Relaxed crystal structures

GaAlSiO5 (Pnma), relaxed in r2SCAN:
{"group": "Pbnm", "cell": {"a": 7.612, "b": 7.722, "c": 5.825}, "sites": [["Al", "4a", 0, 0, 0], ["Ga", "4c", 0.1394, 0.3475, 0.25], ["Si", "4c", 0.1608, 0.3372, 0.75], ["O", "4c", 0.3652, 0.4033, 0.75], ["O", "4c", 0.36, 0.437, 0.25], ["O", "4c", 0.4601, 0.0037, 0.75], ["O", "8d", 0.1271, 0.2179, 0.5207]]}

GaCrSiO5 (Pnma), relaxed in r2SCAN:
{"group": "Pbnm", "cell": {"a": 7.711, "b": 7.823, "c": 5.953}, "sites": [["Cr", "4a", 0, 0, 0], ["Ga", "4c", 0.1317, 0.3464, 0.25], ["Si", "4c", 0.1605, 0.3402, 0.75], ["O", "4c", 0.3654, 0.3964, 0.75], ["O", "4c", 0.3482, 0.4389, 0.25], ["O", "4c", 0.4518, 0.0095, 0.75], ["O", "8d", 0.125, 0.2253, 0.5231]]}

SnSiO4 (Cmcm), relaxed in PBEsol:
{"group": "Cmcm", "cell": {"a": 5.447, "b": 7.914, "c": 6.581}, "sites": [["Sn", "4a", 0, 0, 0], ["Si", "4c", 0, 0.3511, 0.25], ["O", "8f", 0, 0.2468, 0.0405], ["O", "8g", 0.2518, 0.4726, 0.25]]}

ScGaSiO5 (Pnma), relaxed in r2SCAN:
{"group": "Pbnm", "cell": {"a": 7.958, "b": 8.114, "c": 6.084}, "sites": [["Sc", "4a", 0, 0, 0], ["Ga", "4c", 0.1306, 0.353, 0.25], ["Si", "4c", 0.1551, 0.349, 0.75], ["O", "4c", 0.3534, 0.4026, 0.75], ["O", "4c", 0.3389, 0.4449, 0.25], ["O", "4c", 0.4523, 0.0137, 0.75], ["O", "8d", 0.1184, 0.24, 0.525]]}

GaVSiO5 (Pnma), relaxed in r2SCAN:
{"group": "Pbnm", "cell": {"a": 7.774, "b": 7.921, "c": 5.957}, "sites": [["V", "4a", 0, 0, 0], ["Ga", "4c", 0.1287, 0.3483, 0.25], ["Si", "4c", 0.1596, 0.3395, 0.75], ["O", "4c", 0.3611, 0.3918, 0.75], ["O", "4c", 0.3459, 0.4393, 0.25], ["O", "4c", 0.4542, 0.0054, 0.75], ["O", "8d", 0.1209, 0.2266, 0.5223]]}

InAlSiO5 (Pnma), relaxed in r2SCAN:
{"group": "Pbnm", "cell": {"a": 7.727, "b": 7.863, "c": 6.02}, "sites": [["Al", "4a", 0, 0, 0], ["In", "4c", 0.1205, 0.3473, 0.25], ["Si", "4c", 0.1804, 0.3079, 0.75], ["O", "4c", 0.3838, 0.3716, 0.75], ["O", "4c", 0.3711, 0.4313, 0.25], ["O", "4c", 0.4373, -0.0263, 0.75], ["O", "8d", 0.1463, 0.192, 0.5304]]}

FeGaSiO5 (Pnma), relaxed in r2SCAN:
{"group": "Pbnm", "cell": {"a": 7.78, "b": 7.967, "c": 5.967}, "sites": [["Fe", "4a", 0, 0, 0], ["Ga", "4c", 0.1334, 0.3491, 0.25], ["Si", "4c", 0.1577, 0.3438, 0.75], ["O", "4c", 0.36, 0.4013, 0.75], ["O", "4c", 0.349, 0.4423, 0.25], ["O", "4c", 0.4561, 0.0086, 0.75], ["O", "8d", 0.1239, 0.2311, 0.5226]]}

GaCrSiO5 (Pnnm), relaxed in r2SCAN:
{"group": "Pnnm", "cell": {"a": 7.944, "b": 8.1, "c": 5.733}, "sites": [["Cr", "4e", 0, 0, 0.2442], ["Ga", "4g", 0.3641, 0.1371, 0.5], ["Si", "4g", 0.2432, 0.2496, 0], ["O", "4g", 0.4148, 0.3635, 0.5], ["O", "4g", 0.4212, 0.349, 0], ["O", "4g", 0.1041, 0.3971, 0], ["O", "8h", 0.2227, 0.1332, 0.2331]]}

GaCrSiO5 (P-1), relaxed in r2SCAN:
{"group": "P-1", "cell": {"a": 7.34, "b": 8.06, "c": 5.755, "alpha": 90.48, "beta": 100.68, "gamma": 105.72}, "sites": [["Cr", "2i", 0.3253, 0.7042, 0.4597], ["Cr", "2i", 0.3047, 0.701, 0.9533], ["Ga", "2i", 0.1048, 0.3824, 0.6407], ["Ga", "2i", 0.1171, 0.9257, 0.1722], ["Si", "2i", 0.2967, 0.0631, 0.7106], ["Si", "2i", 0.29, 0.3329, 0.1867], ["O", "2i", 0.1111, 0.1549, 0.1332], ["O", "2i", 0.1225, 0.6887, 0.1824], ["O", "2i", 0.2771, 0.4505, 0.9582], ["O", "2i", 0.2863, 0.9415, 0.9354], ["O", "2i", 0.1114, 0.1454, 0.6661], ["O", "2i", 0.1214, 0.6284, 0.6422], ["O", "2i", 0.284, 0.4449, 0.422], ["O", "2i", 0.2939, 0.9467, 0.4764], ["O", "2i", 0.4921, 0.2769, 0.2377], ["O", "2i", 0.4926, 0.2252, 0.7566]]}
